Relaxed point defects in V9Fe2Mn8 (I4/mmm)

Each is one defect in a periodic cell, named by the atoms that it adds and removes. Nearby atoms may have rearranged, and its site needn't be the most stable one. Unless it was free, the lattice is the bulk crystal's, which may come from another functional.

One V vacancy (Fe18Mn72V80, net moment 45.9 μB), relaxed in r2SCAN:
170
Lattice="8.9135 0 0 0 8.9135 0 -13.3703 -13.3703 28.0371" pbc="T T T"
V 0 0 0
V 2.971 0 0.003
V 5.942 0 0.003
V 0 2.971 0.003
V 2.971 2.971 0.004
V 5.942 2.971 0.004
V 0 5.942 0.003
V 2.971 5.942 0.004
V 5.942 5.942 0.004
Mn 1.486 1.486 1.487
Mn 4.457 1.486 1.492
Mn 7.427 1.486 1.487
Mn 1.486 4.457 1.492
Mn 4.457 4.457 1.494
Mn 7.428 4.457 1.492
Mn 1.486 7.427 1.487
Mn 4.457 7.428 1.492
Mn 7.427 7.427 1.487
V 0 0 2.968
V 2.972 0 2.975
V 5.942 0 2.975
V 0 2.972 2.975
V 2.972 2.972 2.979
V 5.942 2.972 2.979
V 0 5.942 2.975
V 2.972 5.942 2.979
V 5.942 5.942 2.979
Mn -1.487 -1.487 4.461
Mn 1.487 -1.487 4.461
Mn 4.457 -1.484 4.468
Mn -1.487 1.487 4.461
Mn 1.487 1.487 4.461
Mn 4.457 1.484 4.468
Mn -1.484 4.457 4.468
Mn 1.484 4.457 4.468
Mn 4.457 4.457 4.474
V 0 0 5.93
V 2.968 0 5.952
V 5.945 0 5.952
V 0 2.968 5.952
V 2.967 2.967 5.956
V 5.946 2.967 5.956
V 0 5.945 5.952
V 2.967 5.946 5.956
V 5.946 5.946 5.956
Mn 4.457 -1.488 7.43
Mn 4.457 1.488 7.43
Mn -1.488 4.457 7.43
Mn 1.488 4.457 7.43
Mn 4.457 4.457 7.438
Mn -1.444 -1.444 7.471
Mn 1.444 -1.444 7.471
Mn -1.444 1.444 7.471
Mn 1.444 1.444 7.471
V -2.968 -2.968 8.929
V 0 -2.979 8.928
V 2.968 -2.968 8.929
V -2.979 0 8.928
V 2.979 0 8.928
V -2.968 2.968 8.929
V 0 2.979 8.928
V 2.968 2.968 8.929
Mn -1.439 -1.439 10.346
Mn 1.439 -1.439 10.346
Mn -1.439 1.439 10.346
Mn 1.439 1.439 10.346
Mn -4.457 -4.457 10.381
Mn -1.489 -4.457 10.389
Mn 1.489 -4.457 10.389
Mn -4.457 -1.489 10.389
Mn -4.457 1.489 10.389
V -2.967 -2.967 11.905
V 0 -2.967 11.91
V 2.967 -2.967 11.905
V -2.967 0 11.91
V 0 0 11.943
V 2.967 0 11.91
V -2.967 2.967 11.905
V 0 2.967 11.91
V 2.967 2.967 11.905
Fe -4.457 -4.457 13.286
Fe -1.484 -4.457 13.292
Fe 1.484 -4.457 13.292
Fe -4.457 -1.484 13.292
Fe -1.49 -1.49 13.298
Fe 1.49 -1.49 13.298
Fe -4.457 1.484 13.292
Fe -1.49 1.49 13.298
Fe 1.49 1.49 13.298
Fe -5.94 -5.94 14.732
Fe -2.973 -5.94 14.732
Fe 0 -5.94 14.734
Fe -5.94 -2.973 14.732
Fe -2.973 -2.973 14.732
Fe 0 -2.973 14.734
Fe -5.94 0 14.734
Fe -2.973 0 14.734
Fe 0 0 14.739
V -7.428 -7.428 16.119
V -4.457 -7.427 16.118
V -1.486 -7.428 16.119
V -7.427 -4.457 16.118
V -4.457 -4.457 16.115
V -1.486 -4.457 16.118
V -7.428 -1.486 16.119
V -4.457 -1.486 16.118
V -1.486 -1.486 16.119
Mn -5.942 -5.942 17.645
Mn -2.971 -5.942 17.645
Mn 0 -5.942 17.644
Mn -5.942 -2.971 17.645
Mn -2.971 -2.971 17.645
Mn 0 -2.971 17.644
Mn -5.942 0 17.644
Mn -2.971 0 17.644
Mn 0 0 17.646
V -7.428 -7.428 19.106
V -4.457 -7.428 19.106
V -1.486 -7.428 19.106
V -7.428 -4.457 19.106
V -4.457 -4.457 19.105
V -1.486 -4.457 19.106
V -7.428 -1.486 19.106
V -4.457 -1.486 19.106
V -1.486 -1.486 19.106
Mn -8.914 -8.914 20.606
Mn -5.942 -8.914 20.606
Mn -2.971 -8.914 20.606
Mn -8.914 -5.942 20.606
Mn -5.942 -5.942 20.606
Mn -2.971 -5.942 20.606
Mn -8.914 -2.971 20.606
Mn -5.942 -2.971 20.606
Mn -2.971 -2.971 20.606
V -10.399 -10.399 22.089
V -7.428 -10.399 22.089
V -4.457 -10.399 22.089
V -10.399 -7.428 22.089
V -7.428 -7.428 22.089
V -4.457 -7.428 22.089
V -10.399 -4.457 22.089
V -7.428 -4.457 22.089
V -4.457 -4.457 22.089
Mn -8.914 -8.914 23.578
Mn -5.942 -8.914 23.578
Mn -2.971 -8.914 23.578
Mn -8.914 -5.942 23.578
Mn -5.942 -5.942 23.578
Mn -2.971 -5.942 23.578
Mn -8.914 -2.971 23.578
Mn -5.942 -2.971 23.578
Mn -2.971 -2.971 23.578
V -10.399 -10.399 25.067
V -7.428 -10.399 25.067
V -4.457 -10.399 25.067
V -10.399 -7.428 25.067
V -7.428 -7.428 25.067
V -4.457 -7.428 25.067
V -10.399 -4.457 25.067
V -7.428 -4.457 25.067
V -4.457 -4.457 25.066
Mn -11.885 -11.885 26.551
Mn -8.914 -11.885 26.552
Mn -5.942 -11.885 26.551
Mn -11.885 -8.914 26.552
Mn -8.914 -8.914 26.553
Mn -5.942 -8.914 26.552
Mn -11.885 -5.942 26.551
Mn -8.914 -5.942 26.552
Mn -5.942 -5.942 26.551

One Mn vacancy (Fe18Mn71V81, net moment 40.8 μB), relaxed in r2SCAN:
170
Lattice="8.9135 0 0 0 8.9135 0 -13.3703 -13.3703 28.0371" pbc="T T T"
Mn 1.486 1.486 1.482
Mn 4.457 1.486 1.483
Mn 7.428 1.486 1.482
Mn 1.486 4.457 1.483
Mn 4.457 4.457 1.485
Mn 7.428 4.457 1.483
Mn 1.486 7.428 1.482
Mn 4.457 7.428 1.483
Mn 7.428 7.428 1.482
V 0 0 2.968
V 2.971 0 2.97
V 5.942 0 2.97
V 0 2.971 2.97
V 2.971 2.971 2.97
V 5.942 2.971 2.97
V 0 5.942 2.97
V 2.971 5.942 2.97
V 5.942 5.942 2.97
Mn -1.486 -1.486 4.458
Mn 1.486 -1.486 4.458
Mn 4.457 -1.485 4.459
Mn -1.486 1.486 4.458
Mn 1.486 1.486 4.458
Mn 4.457 1.485 4.459
Mn -1.485 4.457 4.459
Mn 1.485 4.457 4.459
Mn 4.457 4.457 4.46
V 0 0 5.948
V 2.971 0 5.948
V 5.942 0 5.948
V 0 2.971 5.948
V 2.971 2.971 5.948
V 5.942 2.971 5.948
V 0 5.942 5.948
V 2.971 5.942 5.948
V 5.942 5.942 5.948
Mn -1.486 -1.486 7.432
Mn 1.486 -1.486 7.432
Mn 4.457 -1.485 7.433
Mn -1.486 1.486 7.432
Mn 1.486 1.486 7.432
Mn 4.457 1.485 7.433
Mn -1.485 4.457 7.433
Mn 1.485 4.457 7.433
Mn 4.457 4.457 7.434
V -2.971 -2.971 8.933
V 0 -2.972 8.933
V 2.971 -2.971 8.933
V -2.972 0 8.933
V 0 0 8.933
V 2.972 0 8.933
V -2.971 2.971 8.933
V 0 2.972 8.933
V 2.971 2.971 8.933
Mn -4.457 -4.457 10.401
Mn -1.486 -4.457 10.397
Mn 1.486 -4.457 10.397
Mn -4.457 -1.486 10.397
Mn -1.486 -1.486 10.395
Mn 1.486 -1.486 10.395
Mn -4.457 1.486 10.397
Mn -1.486 1.486 10.395
Mn 1.486 1.486 10.395
V -2.971 -2.971 11.925
V 0 -2.972 11.923
V 2.971 -2.971 11.925
V -2.972 0 11.923
V 0 0 11.922
V 2.972 0 11.923
V -2.971 2.971 11.925
V 0 2.972 11.923
V 2.971 2.971 11.925
Fe -4.457 -4.457 13.322
Fe -1.484 -4.457 13.313
Fe 1.484 -4.457 13.313
Fe -4.457 -1.484 13.313
Fe -1.487 -1.487 13.306
Fe 1.487 -1.487 13.306
Fe -4.457 1.484 13.313
Fe -1.487 1.487 13.306
Fe 1.487 1.487 13.306
Fe 0 -5.95 14.75
Fe 0 -2.964 14.75
Fe -5.95 0 14.75
Fe -2.964 0 14.75
Fe 0 0 14.749
Fe -5.953 -5.953 14.754
Fe -2.96 -5.953 14.754
Fe -5.953 -2.96 14.754
Fe -2.96 -2.96 14.754
V -7.446 -7.446 16.14
V -4.457 -7.432 16.13
V -1.468 -7.446 16.14
V -7.432 -4.457 16.13
V -4.457 -4.457 16.131
V -1.482 -4.457 16.13
V -7.446 -1.468 16.14
V -4.457 -1.482 16.13
V -1.468 -1.468 16.14
Mn 0 -5.918 17.642
Mn 0 -2.995 17.642
Mn -5.918 0 17.642
Mn -2.995 0 17.642
Mn -5.949 -5.949 17.65
Mn -2.964 -5.949 17.65
Mn -5.949 -2.964 17.65
Mn -2.964 -2.964 17.65
V -7.456 -7.456 19.073
V -1.458 -7.456 19.073
V -4.457 -7.43 19.103
V -7.43 -4.457 19.103
V -4.457 -4.457 19.105
V -1.484 -4.457 19.103
V -7.456 -1.458 19.073
V -4.457 -1.484 19.103
V -1.458 -1.458 19.073
Mn -8.914 -8.914 20.628
Mn -5.949 -8.914 20.591
Mn -2.964 -8.914 20.591
Mn -8.914 -5.949 20.591
Mn -5.947 -5.947 20.597
Mn -2.966 -5.947 20.597
Mn -8.914 -2.964 20.591
Mn -5.947 -2.966 20.597
Mn -2.966 -2.966 20.597
V -10.399 -10.399 22.077
V -7.428 -10.399 22.077
V -4.457 -10.4 22.076
V -10.399 -7.428 22.077
V -7.428 -7.428 22.077
V -4.457 -7.427 22.076
V -10.4 -4.457 22.076
V -7.427 -4.457 22.076
V -4.457 -4.457 22.077
Mn -8.914 -8.914 23.578
Mn -5.942 -8.914 23.567
Mn -2.971 -8.914 23.567
Mn -8.914 -5.942 23.567
Mn -5.942 -5.942 23.569
Mn -2.972 -5.942 23.569
Mn -8.914 -2.971 23.567
Mn -5.942 -2.972 23.569
Mn -2.972 -2.972 23.569
V -10.399 -10.399 25.056
V -7.428 -10.399 25.056
V -4.457 -10.4 25.055
V -10.399 -7.428 25.056
V -7.428 -7.428 25.056
V -4.457 -7.427 25.055
V -10.4 -4.457 25.055
V -7.427 -4.457 25.055
V -4.457 -4.457 25.051
Mn -11.884 -11.884 26.544
Mn -8.914 -11.885 26.544
Mn -5.943 -11.884 26.544
Mn -11.885 -8.914 26.544
Mn -8.914 -8.914 26.549
Mn -5.942 -8.914 26.544
Mn -11.884 -5.943 26.544
Mn -8.914 -5.942 26.544
Mn -5.943 -5.943 26.544
V -10.399 -10.399 28.032
V -7.428 -10.399 28.032
V -4.457 -10.399 28.031
V -10.399 -7.428 28.032
V -7.428 -7.428 28.032
V -4.457 -7.428 28.031
V -10.399 -4.457 28.031
V -7.428 -4.457 28.031
V -4.457 -4.457 28.029

One Fe vacancy (Fe17Mn72V81, net moment 40.2 μB), relaxed in r2SCAN:
170
Lattice="8.9135 0 0 0 8.9135 0 -13.3703 -13.3703 28.0371" pbc="T T T"
V 0 0 -0.001
V 2.971 0 -0.001
V 5.942 0 -0.001
V 0 2.971 -0.001
V 2.971 2.971 -0.001
V 5.942 2.971 -0.001
V 0 5.942 -0.001
V 2.971 5.942 -0.001
V 5.942 5.942 -0.001
Mn 1.486 1.486 1.487
Mn 4.457 1.486 1.488
Mn 7.428 1.486 1.487
Mn 1.486 4.457 1.488
Mn 4.457 4.457 1.489
Mn 7.428 4.457 1.488
Mn 1.486 7.428 1.487
Mn 4.457 7.428 1.488
Mn 7.428 7.428 1.487
V 0 0 2.975
V 2.971 0 2.975
V 5.942 0 2.975
V 0 2.971 2.975
V 2.971 2.971 2.975
V 5.942 2.971 2.975
V 0 5.942 2.975
V 2.971 5.942 2.975
V 5.942 5.942 2.975
Mn -1.486 -1.486 4.463
Mn 1.486 -1.486 4.463
Mn 4.457 -1.485 4.464
Mn -1.486 1.486 4.463
Mn 1.486 1.486 4.463
Mn 4.457 1.485 4.464
Mn -1.485 4.457 4.464
Mn 1.485 4.457 4.464
Mn 4.457 4.457 4.465
V 0 0 5.954
V 2.972 0 5.954
V 5.942 0 5.954
V 0 2.972 5.954
V 2.971 2.971 5.953
V 5.942 2.971 5.953
V 0 5.942 5.954
V 2.971 5.942 5.953
V 5.942 5.942 5.953
Mn -1.486 -1.486 7.437
Mn 1.486 -1.486 7.437
Mn 4.457 -1.486 7.438
Mn -1.486 1.486 7.437
Mn 1.486 1.486 7.437
Mn 4.457 1.486 7.438
Mn -1.486 4.457 7.438
Mn 1.486 4.457 7.438
Mn 4.457 4.457 7.442
V -2.972 -2.972 8.937
V 0 -2.973 8.94
V 2.972 -2.972 8.937
V -2.973 0 8.94
V 0 0 8.941
V 2.973 0 8.94
V -2.972 2.972 8.937
V 0 2.973 8.94
V 2.972 2.972 8.937
Mn -4.457 -4.457 10.411
Mn -1.484 -4.457 10.401
Mn 1.484 -4.457 10.401
Mn -4.457 -1.484 10.401
Mn -1.488 -1.488 10.399
Mn 1.488 -1.488 10.399
Mn -4.457 1.484 10.401
Mn -1.488 1.488 10.399
Mn 1.488 1.488 10.399
V -2.967 -2.967 11.925
V 0 -2.966 11.935
V 2.967 -2.967 11.925
V -2.966 0 11.935
V 0 0 11.93
V 2.966 0 11.935
V -2.967 2.967 11.925
V 0 2.966 11.935
V 2.967 2.967 11.925
Fe -4.457 -4.457 13.31
Fe -1.485 -4.457 13.302
Fe 1.485 -4.457 13.302
Fe -4.457 -1.485 13.302
Fe -1.456 -1.456 13.346
Fe 1.456 -1.456 13.346
Fe -4.457 1.485 13.302
Fe -1.456 1.456 13.346
Fe 1.456 1.456 13.346
Fe -5.943 -5.943 14.738
Fe -2.97 -5.943 14.738
Fe -5.943 -2.97 14.738
Fe -2.97 -2.97 14.738
Fe 0 -5.917 14.751
Fe 0 -2.997 14.751
Fe -5.917 0 14.751
Fe -2.997 0 14.751
V -7.442 -7.442 16.083
V -4.457 -7.425 16.122
V -1.472 -7.442 16.083
V -7.425 -4.457 16.122
V -4.457 -4.457 16.119
V -1.489 -4.457 16.122
V -7.442 -1.472 16.083
V -4.457 -1.489 16.122
V -1.472 -1.472 16.083
Mn -5.949 -5.949 17.638
Mn -2.964 -5.949 17.638
Mn 0 -5.949 17.636
Mn -5.949 -2.964 17.638
Mn -2.964 -2.964 17.638
Mn 0 -2.965 17.636
Mn -5.949 0 17.636
Mn -2.965 0 17.636
Mn 0 0 17.649
V -7.428 -7.428 19.098
V -4.457 -7.428 19.098
V -1.485 -7.428 19.098
V -7.428 -4.457 19.098
V -4.457 -4.457 19.097
V -1.485 -4.457 19.098
V -7.428 -1.485 19.098
V -4.457 -1.485 19.098
V -1.485 -1.485 19.098
Mn -8.914 -8.914 20.606
Mn -5.942 -8.914 20.599
Mn -2.971 -8.914 20.599
Mn -8.914 -5.942 20.599
Mn -5.942 -5.942 20.598
Mn -2.971 -5.942 20.598
Mn -8.914 -2.971 20.599
Mn -5.942 -2.971 20.598
Mn -2.971 -2.971 20.598
V -10.399 -10.399 22.082
V -7.428 -10.399 22.082
V -4.457 -10.4 22.082
V -10.399 -7.428 22.082
V -7.428 -7.428 22.082
V -4.457 -7.427 22.082
V -10.4 -4.457 22.082
V -7.427 -4.457 22.082
V -4.457 -4.457 22.078
Mn -8.914 -8.914 23.576
Mn -5.942 -8.914 23.572
Mn -2.971 -8.914 23.572
Mn -8.914 -5.942 23.572
Mn -5.943 -5.943 23.572
Mn -2.971 -5.943 23.572
Mn -8.914 -2.971 23.572
Mn -5.943 -2.971 23.572
Mn -2.971 -2.971 23.572
V -10.399 -10.399 25.061
V -7.428 -10.399 25.061
V -4.457 -10.399 25.061
V -10.399 -7.428 25.061
V -7.428 -7.428 25.061
V -4.457 -7.428 25.061
V -10.399 -4.457 25.061
V -7.428 -4.457 25.061
V -4.457 -4.457 25.059
Mn -11.885 -11.885 26.548
Mn -8.914 -11.885 26.548
Mn -5.942 -11.885 26.548
Mn -11.885 -8.914 26.548
Mn -8.914 -8.914 26.55
Mn -5.942 -8.914 26.548
Mn -11.885 -5.942 26.548
Mn -8.914 -5.942 26.548
Mn -5.942 -5.942 26.548
